Relaxed structures from a DFT study of interstitial Hf near the interface of monoclinic HfO2(001) on amorphous SiO2

They can include metastable forms and reference structures, such as a clean host or a free molecule. Learned potentials proposed many of the starting structures, and made any amorphous part.

A periodic cell (Hf101O356Si78, charge +4), relaxed in HSE06:
535
Lattice="11.5873 11.5557 0 -11.3424 11.5557 0 0 0 26.6217" pbc="T T T"
O 0.502 4.244 0.026
O -2.382 7.84 0.049
O -4.425 9.619 0.007
O -3.957 12.622 -0.002
O -0.749 13.368 0.049
O -4.829 15.193 0.034
O 0.7 15.681 0.027
O 8.057 8.86 0.066
O 3.491 11.287 0.056
O -1.083 1.979 0.151
O 1.316 6.782 0.2
O 6.209 15.696 0.318
O 1.592 18.473 0.257
O 0.648 9.331 0.355
O -7.117 10.792 0.392
O 2.916 13.816 0.431
O -1.648 16.835 0.507
O 0.861 20.915 0.467
O 5.547 6.917 0.609
O -5.992 7.198 0.642
Hf 5.734 11.38 0.618
O 7.616 11.776 0.608
O -8.533 14.024 0.611
O -1.888 5.259 0.689
Hf 3.618 6.673 0.743
Hf 3.723 18.241 0.915
Hf -1.275 20.603 0.937
Hf 0.787 2.244 1.128
Hf -1.215 9.118 1.193
Hf -5.346 11.399 1.167
Hf 0.985 13.792 1.191
Hf -3.441 16.055 1.229
Hf -3.774 4.436 1.275
Hf 9.265 12.343 1.412
Hf -2.096 12.44 1.357
Hf 4.842 14.672 1.373
Hf 2.493 10.074 1.524
Hf -6.8 14.713 1.485
Hf 0.188 5.576 1.618
Hf -4.531 8.009 1.562
Hf 6.848 7.987 1.587
Hf -8.972 10.141 1.608
Hf 0.318 17.174 1.577
O -9.988 11.909 1.691
O 3.784 16.446 1.733
O 5.847 9.689 1.825
O 1.363 11.87 1.762
O 8.393 14.203 1.834
O 3.747 4.954 1.851
O -2.865 14.311 1.859
O -0.669 7.387 2.013
O -0.63 18.932 1.98
O -5.318 9.761 2.218
O -8.173 8.343 2.348
O -5.874 13.015 2.312
O 5.596 12.963 2.349
O -3.708 6.178 2.429
O 10.19 10.669 2.375
O -1.321 10.797 2.408
O -3.558 17.708 2.387
O 0.952 3.752 2.508
O 3.278 8.334 2.501
O 1.04 15.302 2.52
O -0.583 1.709 2.703
O 8.642 8.646 2.661
O -2.749 8.687 2.693
O -0.556 13.255 2.662
O -5 15.556 2.698
O 3.86 10.921 2.777
O -3.573 11.906 2.763
O 6.426 15.553 2.841
O 1.836 17.781 2.824
O 1.699 6.223 2.851
O -7.535 10.901 2.909
O 1.179 9.69 3.139
O -7.761 14.381 3.245
O 3.638 14.368 3.173
O -0.993 16.664 3.152
O 1.448 21.312 3.242
O -1.067 5.132 3.254
O -5.581 7.524 3.341
O 8.306 12.09 3.285
O 5.895 7.54 3.381
Hf -1.944 6.949 3.72
Hf 4.859 9.312 3.718
Hf -11.128 11.556 3.656
Hf 0.393 11.55 3.653
Hf 7.301 13.831 3.706
Hf -4.209 13.871 3.68
Hf 2.771 16.14 3.721
Hf -1.826 18.527 3.682
Hf 2.614 4.631 3.765
Hf -6.552 9.277 3.826
Hf 4.129 12.587 4.027
Hf 1.784 7.927 4.096
Hf -2.831 10.277 4.115
Hf 8.678 10.273 4.093
Hf -7.406 12.557 4.141
Hf -0.468 14.9 4.139
Hf -5.027 17.248 4.144
Hf 1.885 19.467 4.114
Hf -0.58 3.334 4.156
Hf -5.126 5.693 4.162
O 6.671 9.988 4.427
O -9.404 12.309 4.435
O 2.096 12.303 4.402
O -2.576 3.034 4.491
O 4.35 5.327 4.505
O -2.472 14.46 4.484
O 4.468 16.907 4.476
O -0.093 19.099 4.541
O -0.224 7.544 4.565
O -4.769 9.884 4.626
O 10.575 10.548 5.016
O -0.941 10.572 4.991
O -5.479 12.877 4.98
O 6.006 12.857 5.023
O -3.114 17.467 5.04
O 1.33 3.615 5.1
O -3.219 5.951 5.093
O -7.833 8.227 5.095
O 3.654 8.233 5.111
O 1.435 15.185 5.071
O -0.301 1.457 5.324
O -2.491 8.425 5.343
O 4.406 10.704 5.319
O -0.15 13.025 5.283
O -4.712 15.31 5.309
O -2.359 19.921 5.335
O 2.093 6.063 5.408
O -7.028 10.705 5.413
O 6.767 15.331 5.388
O 2.212 17.62 5.4
O -3.197 11.492 5.735
O 1.376 9.015 5.839
O -0.94 4.363 5.948
O 8.298 11.261 5.905
O -7.749 13.577 5.933
O 3.74 13.626 5.856
O -0.846 15.944 5.88
O 1.501 20.509 5.89
O 5.975 6.604 5.984
O -5.501 6.668 5.982
Hf 1.573 1.727 6.334
Hf -0.582 8.617 6.342
Hf 6.294 10.944 6.292
Hf 1.748 13.287 6.283
Hf -2.851 15.601 6.332
Hf -0.475 20.166 6.348
Hf -2.957 4.044 6.361
Hf 3.948 6.349 6.386
Hf -5.156 10.951 6.368
Hf 4.066 17.896 6.381
Hf 3.123 9.65 6.73
Hf -1.428 11.995 6.687
Hf 10.025 11.96 6.724
Hf -6.018 14.32 6.736
Hf 5.466 14.303 6.724
Hf 0.778 5.063 6.817
Hf -3.754 7.355 6.808
Hf -8.364 9.642 6.768
Hf 0.904 16.613 6.787
Hf -3.63 18.9 6.778
O 2.173 11.449 7.025
O 6.736 9.115 7.086
O -9.314 11.434 7.051
O -2.327 13.818 7.141
O 9.101 13.776 7.123
O 4.539 16.1 7.146
O 4.399 4.538 7.151
O -0.117 6.864 7.234
O -4.657 9.166 7.181
O -0.009 18.403 7.216
O -0.584 10.294 7.588
O -5.136 12.618 7.643
O 6.341 12.589 7.642
O -0.451 21.818 7.628
O 1.656 3.342 7.716
O -2.886 5.657 7.744
O -7.451 7.953 7.736
O 4.012 7.956 7.733
O 1.785 14.898 7.681
O -2.769 17.196 7.709
O 4.798 10.504 7.91
O 0.231 12.833 7.907
O 0.109 1.275 7.95
O 2.466 5.901 8.035
O -2.09 8.184 8.016
O -6.661 10.501 7.963
O -4.319 15.166 7.954
O 7.164 15.165 7.997
O 2.582 17.451 8.026
O -1.978 19.733 8.011
O -2.589 11.593 8.413
O 1.995 9.28 8.459
O 8.957 11.622 8.509
O -7.053 13.988 8.535
O 4.403 13.976 8.507
O 2.133 20.841 8.501
O -0.302 4.702 8.612
O -4.811 7.013 8.643
O 6.668 7.019 8.635
O -0.194 16.241 8.568
Hf 5.676 8.799 8.938
Hf -10.375 11.101 8.901
Hf 1.096 11.105 8.858
Hf -3.43 13.418 8.899
Hf 8.042 13.416 8.92
Hf 3.328 4.204 9.001
Hf -5.79 8.798 8.979
Hf 3.464 15.756 8.983
Hf -1.234 6.51 9.086
Hf -1.107 18.053 9.065
Hf 4.828 12.144 9.284
Hf -6.654 12.153 9.312
Hf 0.156 2.89 9.403
Hf -2.107 9.826 9.355
Hf 9.38 9.812 9.375
Hf 0.284 14.438 9.364
Hf -4.246 16.757 9.433
Hf -4.365 5.196 9.453
Hf 2.486 7.552 9.461
Hf 2.614 19.092 9.475
O 2.834 11.798 9.646
O 7.395 9.52 9.725
O -8.642 11.812 9.675
O -4.072 9.488 9.78
O -1.826 2.431 9.871
O 0.533 7.081 9.927
O -1.699 13.941 9.858
O -6.244 16.435 9.863
O 5.222 16.427 9.879
O 0.654 18.624 9.918
O -0.225 10.147 10.153
O -4.761 12.402 10.245
O 6.712 12.399 10.249
O -0.083 21.681 10.2
O 2.023 3.181 10.314
O 2.145 14.738 10.279
O -2.369 16.893 10.326
O -2.495 5.353 10.37
O -7.034 7.73 10.386
O 4.431 7.737 10.364
O -6.32 10.226 10.539
O 5.143 10.228 10.498
O 0.599 12.544 10.515
O -4.002 14.837 10.508
O 7.463 14.842 10.539
O 0.462 0.986 10.564
O 2.843 5.601 10.643
O 2.967 17.157 10.638
O -1.767 7.905 10.716
O -1.646 19.452 10.711
O 4.44 13.185 11.043
O 2.108 8.826 11.086
O 8.978 10.941 11.136
O -2.503 10.98 11.091
O -7.032 13.178 11.074
O 2.236 20.367 11.103
O -0.091 15.418 11.217
O -0.213 3.861 11.261
O -4.748 6.129 11.509
Hf 2.443 12.764 11.517
O -4.615 17.67 11.482
Hf -2.251 3.619 11.608
Hf 4.714 5.916 11.638
Hf -4.402 10.464 11.633
Hf 7.062 10.46 11.608
Hf -9.031 12.771 11.56
Hf -2.125 15.161 11.568
Hf 0.107 8.232 11.717
Hf 4.83 17.465 11.656
Hf 0.231 19.781 11.719
Hf -0.711 11.543 11.806
Hf -5.216 13.758 11.803
Hf 6.246 13.754 11.806
Hf -7.613 9.462 11.92
Hf 3.858 9.463 11.89
Hf 10.76 11.522 11.865
Hf 1.67 16.146 12.035
Hf 1.551 4.596 12.059
O -8.459 11.128 12.336
O 3.023 11.133 12.315
Hf -3.078 7.039 12.443
O -3.914 8.788 12.422
O 7.513 8.761 12.378
Hf -2.952 18.587 12.423
O -6.328 15.428 12.495
O 5.128 15.417 12.507
O 1.459 6.862 12.579
O 1.576 18.413 12.584
O -0.458 9.838 12.663
O -0.319 21.367 12.704
O -1.703 13.212 12.776
O 9.752 13.197 12.806
O 2.663 14.446 12.827
O 2.551 2.9 12.865
O -4.129 12.23 12.873
O 7.324 12.224 12.874
O -7.467 7.687 12.997
O 4.008 7.687 12.969
O -3.722 14.624 13.026
O 7.737 14.619 13.047
O -2.014 16.51 13.032
O -2.13 4.958 13.088
O -6.027 10.524 13.111
O 5.445 10.509 13.074
O 0.822 12.204 13.116
O -1.002 7.08 13.194
O -10.638 12.218 13.176
O -0.878 18.62 13.188
O 3.283 5.382 13.283
O 3.391 16.936 13.289
Si 2.719 6.88 13.594
O -6.545 13.181 13.598
O 4.9 13.156 13.582
Si -3.084 13.262 13.644
Si -7.336 14.688 13.568
Si 4.107 14.66 13.555
O 0.562 16.311 13.627
Si 2.826 18.434 13.611
O 0.449 4.778 13.659
Si 8.364 13.25 13.662
Si -0.785 17.115 13.921
Si -0.895 5.588 13.956
O 1.601 9.824 14.245
Si 5.148 11.609 14.231
Si -6.309 11.637 14.26
O 1.727 21.411 14.303
O -3.476 6.915 14.392
Si 0.827 11.286 14.443
O -3.316 18.452 14.376
Si -10.629 11.313 14.513
O -0.685 11.017 15.008
O 10.774 11.037 15.035
O 2.318 7.422 15.059
O 3.902 11.079 15.06
O -7.56 11.153 15.109
O 3.973 15.035 15.073
O -7.429 15.085 15.086
O 2.41 18.991 15.072
O -3.122 13.238 15.262
O 8.304 13.222 15.281
O -5.188 11.825 15.39
O 6.251 11.796 15.377
Si 1.623 8.814 15.529
O -2.471 9.075 15.479
O 8.985 9.068 15.459
O -0.997 16.868 15.503
O -1.075 5.407 15.552
Si 1.748 20.393 15.576
O 1.617 11.97 15.698
Si -3.277 7.687 15.782
O -9.852 11.976 15.791
Si -3.105 19.203 15.777
O 0.081 8.662 15.955
Si -1.115 9.771 15.965
O 0.209 20.272 16.041
Si -1.023 21.345 15.982
Si 6.986 12.934 16.243
Si -4.431 12.963 16.237
Si 2.886 11.148 16.297
O -4.696 8.042 16.444
Si -8.556 11.17 16.366
O -5.295 14.334 16.418
O 6.104 14.295 16.416
O 6.81 7.836 16.484
Si 4.714 15.138 16.495
Si -6.691 15.165 16.512
O -8.962 9.622 16.702
O 2.46 9.616 16.668
O 4.79 5.184 16.817
O 4.885 16.72 16.751
O -2.508 6.879 16.985
Si -1.076 17.359 17.04
O -2.244 18.465 16.961
Si -1.262 5.86 17.093
O -1.299 10.337 17.448
O 10.032 10.373 17.44
O 0.349 17.991 17.473
O 0.078 6.6 17.618
O -7.912 11.904 17.646
O 3.504 11.908 17.563
O -7.717 14.536 17.573
O 3.668 14.544 17.56
O -6.878 7.704 17.693
O 4.593 7.707 17.708
O 7.251 12.329 17.714
O -4.147 12.356 17.706
Si -5.403 8.385 17.837
Si 6.116 8.266 17.861
Si 4.36 17.692 17.942
Si 4.166 6.161 17.958
O 6.365 9.845 17.971
O -5.289 9.977 18.044
O 2.575 6.053 18.078
O -1.489 4.676 18.222
O -1.362 16.227 18.202
O 2.794 17.515 18.202
Si 3.163 13.265 18.387
Si -8.196 13.288 18.453
O 1.565 1.783 18.734
O 1.583 13.3 18.683
Si 1.326 17.857 18.745
Si 1.164 6.359 18.78
Si 6.995 11.098 18.765
Si -4.453 11.155 18.776
Si -1.435 10.58 19.019
Si 10.004 10.629 19.016
O -4.766 7.716 19.185
O 5.2 17.186 19.226
O 4.852 5.646 19.331
O 6.647 7.58 19.253
O 10.918 11.913 19.333
O -3.015 10.698 19.369
O 8.445 10.801 19.444
O -0.613 11.906 19.399
O 1.364 19.226 19.58
Si -0.759 4.346 19.663
O 0.666 5.111 19.676
O 1.269 7.652 19.73
O 4.009 13.26 19.745
Si -0.674 15.92 19.665
O 0.748 16.69 19.703
Si 0.392 1.465 19.801
O -0.773 9.352 19.843
Si 0.458 13.026 19.817
O -7.316 13.357 19.807
O -0.659 20.938 19.794
O 5.872 11.38 19.894
O -0.485 2.794 19.963
Si -5.263 6.444 20.036
O -5.387 11.603 20.018
O -0.404 14.369 19.981
Si 6.08 6.332 20.111
O -4.018 5.495 20.368
O -9.698 10.072 20.358
O -4.08 16.829 20.359
Si 0.758 20.452 20.394
Si 0.623 8.887 20.508
O 1.731 10.076 20.508
Si 4.844 12.299 20.722
Si -6.521 12.399 20.832
O -1.631 4.821 20.948
O -1.594 16.429 20.905
O -10.181 12.515 21.163
O 1.235 12.553 21.183
O -5.984 6.836 21.451
Si -9.304 11.176 21.481
O -7.702 11.487 21.52
Si -3.06 16.44 21.544
Si -3.102 4.924 21.559
O 5.473 6.708 21.578
Si 2.084 11.224 21.599
O 3.695 11.501 21.592
O 5.843 13.213 21.59
O -5.691 13.209 21.98
O 5.392 15.751 21.958
O 0.489 20.051 21.955
O 0.316 8.519 22.071
O -3.49 14.959 22.12
O 7.879 15.036 22.052
Si 6.367 14.516 22.343
O -5.909 15.706 22.496
Si 5.159 17.254 22.502
Si -4.929 14.446 22.677
O -3.17 17.572 22.736
Si 5.059 5.7 22.764
O -3.121 5.987 22.813
O -9.791 10.534 22.901
O 1.497 10.646 23.041
O 3.661 17.354 23.038
O 3.498 5.741 23.114
Si 0.753 20.904 23.287
Si 0.577 9.339 23.425
O -5.526 5.869 23.841
O 6.226 14.075 23.91
O -0.578 21.545 23.915
Si -4.065 6.451 24.039
Si -3.94 18.203 24.018
O 5.895 6.119 24.086
O 1.313 5.05 24.225
O 7.374 8.246 24.177
O -0.844 9.693 24.164
O 3.283 3.334 24.307
O -4.114 8.046 24.307
O -4.651 13.984 24.251
O 1.838 16.289 24.349
Si 2.911 4.93 24.378
O -3.406 10.506 24.406
O -1.257 12.184 24.387
O 10.187 12.48 24.352
O -0.017 14.473 24.386
O 1.311 8.393 24.529
O 8.31 10.584 24.534
O 3.706 12.946 24.54
Si 3.371 16.729 24.507
O 1.31 19.918 24.464
O -0.8 3.482 24.555
O -6.098 9.737 24.718
O -0.657 16.975 24.723
Si -1.862 10.741 24.843
Si 9.842 10.953 24.796
O -8.143 11.403 24.782
Si 4.955 13.979 24.87
O 4.234 15.413 24.91
Si -4.502 9.442 25.005
Si 0.481 15.879 25.024
Si 0.055 4.743 25.139
Si -0.18 13.085 25.14
Si -0.611 2.016 25.196
O -0.838 6.115 25.159
Si 7.389 9.466 25.251
O -3.482 5.822 25.436
Hf -8.321 13.303 25.352
O -3.178 17.627 25.357
O 0.982 1.72 25.51
Si -7.43 10.183 25.514
O 1.295 12.51 25.591
O 3.663 17.795 25.639
O 6.003 10.137 25.691
O 3.475 5.544 25.756
Si -4.856 13.778 25.818
Si -1.611 17.758 25.75
Si 2.923 12.59 25.908
O -1.042 19.22 26.019
Si 1.544 19.866 26.04
Si -2.112 6.335 26.121
Si 1.505 8.223 26.104
O -8.467 9.01 26.155
O -6.361 13.289 26.225
O 5.352 13.351 26.342
O 10.069 10.831 26.41
O -1.792 10.752 26.5
O 3.014 8.598 26.587
